Relaxed structures from a DFT study of CH3CO adsorbed on Rh(111) precovered with 6.0 CH3C per nm²

They can include metastable forms and reference structures, such as a clean host or a free molecule. Learned potentials proposed many of the starting structures, and made any amorphous part.

A slab (C14H21ORh64), relaxed in rev-vdW-DF2 with the first 32 atoms held:
100
Lattice="10.7803 0 0 -5.3901 9.336 0 0 0 22.5" pbc="T T F"
Rh 0 1.556 6
Rh 2.695 1.556 6
Rh 5.39 1.556 6
Rh 8.085 1.556 6
Rh -1.347 3.89 6
Rh 1.347 3.89 6
Rh 4.043 3.89 6
Rh 6.738 3.89 6
Rh -2.695 6.224 6
Rh 0 6.224 6
Rh 2.695 6.224 6
Rh 5.39 6.224 6
Rh -4.043 8.558 6
Rh -1.348 8.558 6
Rh 1.348 8.558 6
Rh 4.043 8.558 6
Rh 1.347 0.778 8.2
Rh 4.043 0.778 8.2
Rh 6.738 0.778 8.2
Rh 9.433 0.778 8.2
Rh 0 3.112 8.2
Rh 2.695 3.112 8.2
Rh 5.39 3.112 8.2
Rh 8.085 3.112 8.2
Rh -1.347 5.446 8.2
Rh 1.347 5.446 8.2
Rh 4.043 5.446 8.2
Rh 6.738 5.446 8.2
Rh -2.695 7.78 8.2
Rh 0 7.78 8.2
Rh 2.695 7.78 8.2
Rh 5.39 7.78 8.2
Rh 5.38 0.015 10.347
Rh 0.013 0.002 10.351
Rh 2.693 0.004 10.373
Rh -1.334 2.328 10.394
Rh 1.346 2.337 10.384
Rh 4.04 2.333 10.382
Rh 6.738 2.336 10.37
Rh -2.699 4.674 10.39
Rh -0.003 4.683 10.353
Rh 2.697 4.668 10.387
Rh 5.385 4.684 10.36
Rh -4.032 7.003 10.366
Rh -1.349 6.998 10.351
Rh 1.352 6.996 10.377
Rh 4.037 6.994 10.361
Rh 2.69 9.33 10.357
Rh -2.714 6.312 12.527
Rh -0.029 1.488 12.593
Rh 5.383 1.51 12.63
Rh 2.68 1.608 12.619
Rh 8.087 1.615 12.607
Rh -0.044 6.189 12.6
Rh 5.407 6.206 12.621
Rh 2.677 6.297 12.645
Rh -1.374 8.53 12.613
Rh 4 8.572 12.588
Rh -1.373 3.891 12.714
Rh 1.349 3.905 12.712
Rh 4.029 3.889 12.711
Rh 6.733 3.884 12.729
Rh -4.077 8.577 12.678
Rh 1.336 8.556 12.692
C -0.021 4.742 13.928
C 5.387 4.741 13.937
C 2.739 7.816 13.913
C -0.087 9.328 13.881
C 8.082 3.046 13.963
C 2.681 3.075 13.958
C -4.43 9.195 14.493
O 0.258 0.892 14.676
C 8.118 2.834 15.434
C 2.663 2.962 15.44
C -0.036 4.934 15.403
C 5.414 4.861 15.42
C 2.878 7.868 15.395
C -0.208 9.304 15.367
H -3.118 7.771 15.453
H 4.246 0.453 15.687
H 9.008 2.243 15.711
H 6.306 5.422 15.745
H -0.931 5.506 15.706
H 0.857 5.496 15.728
H 3.794 7.346 15.716
H -0.22 8.265 15.739
C -3.921 8.471 15.715
H 2.946 8.913 15.742
H 6.028 0.491 15.847
H 7.22 2.286 15.767
H 1.774 2.4 15.771
H 3.565 2.442 15.803
H 4.518 5.387 15.79
H 5.442 3.868 15.898
H -0.044 3.969 15.936
H 2.638 3.959 15.912
H 2.018 7.393 15.898
H 8.151 3.791 15.982
H 6.02 7.904 16.151
H -3.576 9.199 16.468

A slab (C14H21ORh64), relaxed in rev-vdW-DF2 with the first 32 atoms held:
100
Lattice="10.7803 0 0 -5.3901 9.336 0 0 0 22.5" pbc="T T F"
Rh 0 1.556 6
Rh 2.695 1.556 6
Rh 5.39 1.556 6
Rh 8.085 1.556 6
Rh -1.347 3.89 6
Rh 1.347 3.89 6
Rh 4.043 3.89 6
Rh 6.738 3.89 6
Rh -2.695 6.224 6
Rh 0 6.224 6
Rh 2.695 6.224 6
Rh 5.39 6.224 6
Rh -4.043 8.558 6
Rh -1.348 8.558 6
Rh 1.348 8.558 6
Rh 4.043 8.558 6
Rh 1.347 0.778 8.2
Rh 4.043 0.778 8.2
Rh 6.738 0.778 8.2
Rh 9.433 0.778 8.2
Rh 0 3.112 8.2
Rh 2.695 3.112 8.2
Rh 5.39 3.112 8.2
Rh 8.085 3.112 8.2
Rh -1.347 5.446 8.2
Rh 1.347 5.446 8.2
Rh 4.043 5.446 8.2
Rh 6.738 5.446 8.2
Rh -2.695 7.78 8.2
Rh 0 7.78 8.2
Rh 2.695 7.78 8.2
Rh 5.39 7.78 8.2
Rh 2.695 0.005 10.35
Rh 1.35 6.99 10.337
Rh 0.003 0.003 10.373
Rh 5.389 0.008 10.367
Rh 8.074 0.009 10.368
Rh -1.344 2.346 10.36
Rh 1.345 2.329 10.355
Rh 4.034 2.329 10.386
Rh 6.731 2.341 10.395
Rh 0 4.655 10.38
Rh 2.705 4.66 10.365
Rh 5.383 4.659 10.359
Rh 8.079 4.657 10.362
Rh -4.035 6.99 10.405
Rh -1.356 7.007 10.36
Rh 4.043 7.008 10.372
Rh -2.643 6.225 12.546
Rh 5.419 1.532 12.642
Rh 8.079 1.508 12.646
Rh -0.066 1.589 12.635
Rh -1.406 3.907 12.621
Rh 1.353 3.903 12.588
Rh 4.063 3.892 12.594
Rh -0.019 6.23 12.589
Rh 2.652 6.218 12.606
Rh -1.392 8.567 12.575
Rh 4.091 8.565 12.635
Rh 2.674 1.55 12.734
Rh 5.356 6.232 12.726
Rh -4.067 8.531 12.716
Rh 1.346 8.549 12.686
Rh 6.757 3.912 12.795
C 6.722 0.771 13.927
C 1.241 2.439 13.866
C 5.288 4.628 13.943
C 1.317 6.914 13.872
C -2.629 9.244 13.922
C 5.323 7.805 13.966
C -2.5 4.396 14.319
O -2.547 5.671 14.557
H 8.738 2.515 15.302
C 6.668 0.763 15.415
C 1.175 2.587 15.352
C 5.087 4.55 15.416
C 1.252 6.735 15.351
C 5.189 7.885 15.445
C -2.441 9.09 15.39
H 0.602 3.49 15.613
C 8.491 3.551 15.557
H 1.4 5.673 15.61
H -2.236 8.032 15.63
H 3.797 0.37 15.734
H 5.065 3.497 15.746
H 4.124 5.011 15.696
H 0.268 7.047 15.743
H 5.897 0.059 15.765
H 7.635 0.447 15.846
H 0.672 1.727 15.827
H 6.426 1.759 15.815
H 2.187 2.68 15.78
H 4.265 7.385 15.777
H 5.142 8.938 15.773
H 2.031 7.327 15.86
H 6.043 7.399 15.947
H 2.06 0.065 15.958
H 5.893 5.074 15.958
H -1.464 4 16.136
H 7.593 3.575 16.195

A slab (C14H21ORh64), relaxed in rev-vdW-DF2 with the first 32 atoms held:
100
Lattice="10.7803 0 0 -5.3901 9.336 0 0 0 22.5" pbc="T T F"
Rh 0 1.556 6
Rh 2.695 1.556 6
Rh 5.39 1.556 6
Rh 8.085 1.556 6
Rh -1.347 3.89 6
Rh 1.347 3.89 6
Rh 4.043 3.89 6
Rh 6.738 3.89 6
Rh -2.695 6.224 6
Rh 0 6.224 6
Rh 2.695 6.224 6
Rh 5.39 6.224 6
Rh -4.043 8.558 6
Rh -1.348 8.558 6
Rh 1.348 8.558 6
Rh 4.043 8.558 6
Rh 1.347 0.778 8.2
Rh 4.043 0.778 8.2
Rh 6.738 0.778 8.2
Rh 9.433 0.778 8.2
Rh 0 3.112 8.2
Rh 2.695 3.112 8.2
Rh 5.39 3.112 8.2
Rh 8.085 3.112 8.2
Rh -1.347 5.446 8.2
Rh 1.347 5.446 8.2
Rh 4.043 5.446 8.2
Rh 6.738 5.446 8.2
Rh -2.695 7.78 8.2
Rh 0 7.78 8.2
Rh 2.695 7.78 8.2
Rh 5.39 7.78 8.2
Rh 5.393 0.001 10.341
Rh 4.049 2.338 10.347
Rh -1.36 7.007 10.345
Rh 2.697 9.327 10.348
Rh 1.346 2.321 10.361
Rh 9.419 2.338 10.351
Rh 6.729 2.356 10.425
Rh 0.011 4.675 10.352
Rh 2.693 4.666 10.363
Rh 5.388 4.672 10.384
Rh 8.084 4.667 10.393
Rh 1.356 7.002 10.384
Rh 4.047 7.001 10.375
Rh 6.734 6.997 10.366
Rh -2.7 9.327 10.387
Rh 5.388 9.333 10.369
Rh 5.327 1.53 12.589
Rh 0.056 1.577 12.62
Rh -1.351 3.823 12.597
Rh 1.285 3.936 12.609
Rh 4.035 3.873 12.616
Rh 5.381 6.226 12.646
Rh -2.702 6.259 12.594
Rh -1.312 8.537 12.615
Rh 4.016 8.536 12.627
Rh 1.332 8.602 12.595
Rh 2.676 1.55 12.696
Rh 8.084 1.556 12.681
Rh -0.009 6.217 12.704
Rh 2.674 6.194 12.657
Rh -4.077 8.585 12.652
Rh 6.757 3.917 12.853
C 1.291 0.775 13.928
C 4.082 2.349 13.881
C 8.229 3.066 13.945
C 1.361 5.41 13.923
C -1.414 7.032 13.882
C 2.663 9.275 13.873
C 5.596 5.811 14.534
O 6.208 4.754 14.822
C 1.179 0.824 15.413
C 4.216 2.334 15.365
C 8.406 3.125 15.421
C 1.395 5.278 15.408
C -1.524 7.124 15.366
H 4.9 7.672 15.352
C 2.528 9.169 15.355
H 7.015 0.368 15.696
H 4.287 1.295 15.732
H -1.456 2.582 15.702
H 5.118 2.885 15.676
H 2.318 4.766 15.73
C 5.095 6.648 15.682
H -2.479 7.596 15.651
H 2.441 8.114 15.659
H 0.242 0.353 15.753
H 1.181 1.87 15.767
H -2.288 4.167 15.765
H 0.534 4.687 15.765
H -1.485 6.125 15.832
H -0.698 7.728 15.782
H 2.019 0.299 15.899
H 8.788 0.269 15.877
H 3.344 2.806 15.85
H 1.357 6.264 15.902
H 7.552 2.672 15.952
H 4.148 6.208 16.036
H 5.821 6.622 16.511

A slab (C14H21ORh64), relaxed in rev-vdW-DF2 with the first 32 atoms held:
100
Lattice="10.7803 0 0 -5.3901 9.336 0 0 0 22.5" pbc="T T F"
Rh 0 1.556 6
Rh 2.695 1.556 6
Rh 5.39 1.556 6
Rh 8.085 1.556 6
Rh -1.347 3.89 6
Rh 1.347 3.89 6
Rh 4.043 3.89 6
Rh 6.738 3.89 6
Rh -2.695 6.224 6
Rh 0 6.224 6
Rh 2.695 6.224 6
Rh 5.39 6.224 6
Rh -4.043 8.558 6
Rh -1.348 8.558 6
Rh 1.348 8.558 6
Rh 4.043 8.558 6
Rh 1.347 0.778 8.2
Rh 4.043 0.778 8.2
Rh 6.738 0.778 8.2
Rh 9.433 0.778 8.2
Rh 0 3.112 8.2
Rh 2.695 3.112 8.2
Rh 5.39 3.112 8.2
Rh 8.085 3.112 8.2
Rh -1.347 5.446 8.2
Rh 1.347 5.446 8.2
Rh 4.043 5.446 8.2
Rh 6.738 5.446 8.2
Rh -2.695 7.78 8.2
Rh 0 7.78 8.2
Rh 2.695 7.78 8.2
Rh 5.39 7.78 8.2
Rh -1.332 2.347 10.349
Rh 1.352 6.993 10.343
Rh -2.686 9.33 10.346
Rh -0.001 0.005 10.37
Rh 5.387 0.009 10.373
Rh 8.072 0.009 10.362
Rh 1.349 2.337 10.377
Rh 4.037 2.34 10.391
Rh 6.726 2.334 10.366
Rh -0.008 4.677 10.367
Rh 2.69 4.671 10.387
Rh 5.395 4.665 10.353
Rh 8.081 4.668 10.37
Rh -4.031 6.99 10.425
Rh -1.354 7.005 10.361
Rh 4.039 7.005 10.373
Rh -0.094 1.603 12.534
Rh 8.097 1.527 12.621
Rh 6.688 3.916 12.592
Rh -2.635 6.194 12.598
Rh -0.009 6.239 12.572
Rh 2.641 6.259 12.621
Rh -1.414 8.576 12.57
Rh 4.09 8.566 12.637
Rh 5.443 1.518 12.651
Rh 2.684 1.563 12.719
Rh 1.347 3.846 12.653
Rh -1.371 3.9 12.688
Rh 4.011 3.884 12.704
Rh 5.358 6.242 12.713
Rh -4.072 8.566 12.715
Rh 1.337 8.572 12.694
C 6.787 0.823 13.925
C 5.417 4.642 13.921
C 1.296 6.953 13.877
C -2.647 9.284 13.926
C 2.637 3.123 13.966
C 5.333 7.814 13.966
C -1.718 4.513 14.502
O -2.272 5.632 14.684
C 6.875 0.908 15.411
C 2.531 3.147 15.45
C 5.525 4.589 15.403
C 1.187 6.848 15.36
C 5.188 7.915 15.443
C -2.464 9.139 15.395
H -1.15 2.664 15.464
H 3.855 0.304 15.717
H 6.925 1.959 15.737
C -1.334 3.713 15.723
H 6.452 5.083 15.738
H 1.195 5.792 15.674
H 0.242 7.298 15.713
H -2.395 8.071 15.665
H 7.783 0.397 15.775
H 1.602 2.651 15.778
H 5.534 3.544 15.756
H 2.525 4.181 15.831
H 4.258 7.422 15.774
H 5.146 8.973 15.754
H 6.002 0.436 15.895
H 3.381 2.622 15.919
H 4.669 5.097 15.879
H 2.024 7.364 15.862
H 2.089 0.252 15.956
H 6.033 7.434 15.964
H -0.407 4.146 16.135
H -2.12 3.797 16.493

A slab (C14H21ORh64), relaxed in rev-vdW-DF2 with the first 32 atoms held:
100
Lattice="10.7803 0 0 -5.3901 9.336 0 0 0 22.5" pbc="T T F"
Rh 0 1.556 6
Rh 2.695 1.556 6
Rh 5.39 1.556 6
Rh 8.085 1.556 6
Rh -1.347 3.89 6
Rh 1.347 3.89 6
Rh 4.043 3.89 6
Rh 6.738 3.89 6
Rh -2.695 6.224 6
Rh 0 6.224 6
Rh 2.695 6.224 6
Rh 5.39 6.224 6
Rh -4.043 8.558 6
Rh -1.348 8.558 6
Rh 1.348 8.558 6
Rh 4.043 8.558 6
Rh 1.347 0.778 8.2
Rh 4.043 0.778 8.2
Rh 6.738 0.778 8.2
Rh 9.433 0.778 8.2
Rh 0 3.112 8.2
Rh 2.695 3.112 8.2
Rh 5.39 3.112 8.2
Rh 8.085 3.112 8.2
Rh -1.347 5.446 8.2
Rh 1.347 5.446 8.2
Rh 4.043 5.446 8.2
Rh 6.738 5.446 8.2
Rh -2.695 7.78 8.2
Rh 0 7.78 8.2
Rh 2.695 7.78 8.2
Rh 5.39 7.78 8.2
Rh 10.773 0.001 10.344
Rh 1.348 2.331 10.341
Rh 4.034 2.329 10.349
Rh 6.731 2.336 10.347
Rh 9.43 2.335 10.381
Rh 0.007 4.665 10.355
Rh 2.683 4.669 10.391
Rh 5.387 4.671 10.37
Rh 8.084 4.663 10.367
Rh -4.022 6.999 10.394
Rh -1.347 6.981 10.432
Rh 1.338 6.998 10.36
Rh 4.052 6.992 10.372
Rh -2.688 9.333 10.378
Rh -0.012 9.325 10.356
Rh 2.698 9.333 10.352
Rh 8.031 1.53 12.509
Rh 5.39 1.546 12.604
Rh 0.012 1.551 12.602
Rh 2.698 1.609 12.613
Rh 1.282 3.847 12.578
Rh 6.788 3.868 12.583
Rh 5.342 6.179 12.612
Rh -1.381 8.551 12.617
Rh 1.343 8.585 12.584
Rh 4.04 8.586 12.614
Rh -1.389 3.86 12.713
Rh 4.037 3.908 12.705
Rh 2.714 6.25 12.744
Rh -4.055 8.57 12.698
Rh 0.039 6.205 12.786
Rh -2.748 6.252 12.802
C 10.708 0.051 13.879
C 4.056 2.277 13.879
C 0.041 4.532 13.924
C 1.378 7.171 13.94
C -2.667 7.909 13.95
C 4.099 5.47 13.964
C 7.925 4.022 14.283
O -2.899 5.247 14.699
H 7.769 1.954 14.953
C 10.607 0.152 15.364
C 4.037 2.147 15.364
C 7.828 2.972 15.374
C 0.199 4.351 15.393
C 4.279 5.555 15.438
C 1.407 7.494 15.398
C -2.601 7.913 15.434
H 2.251 8.171 15.614
H 9.651 0.615 15.656
H 4.254 1.108 15.663
H 0.049 3.292 15.658
H 1.218 4.628 15.709
H 5.279 5.184 15.726
H 0.477 8.01 15.692
H 0.648 0.769 15.771
H 3.052 2.434 15.773
H 4.8 2.794 15.826
H 4.195 6.601 15.777
H -1.674 7.431 15.785
H 5.279 8.493 15.836
H -2.633 8.946 15.813
H -3.446 7.353 15.866
H 6.919 3.159 15.97
H -0.527 4.964 15.956
H 3.517 4.963 15.976
H 1.519 6.6 16.031
H 8.694 3.041 16.05
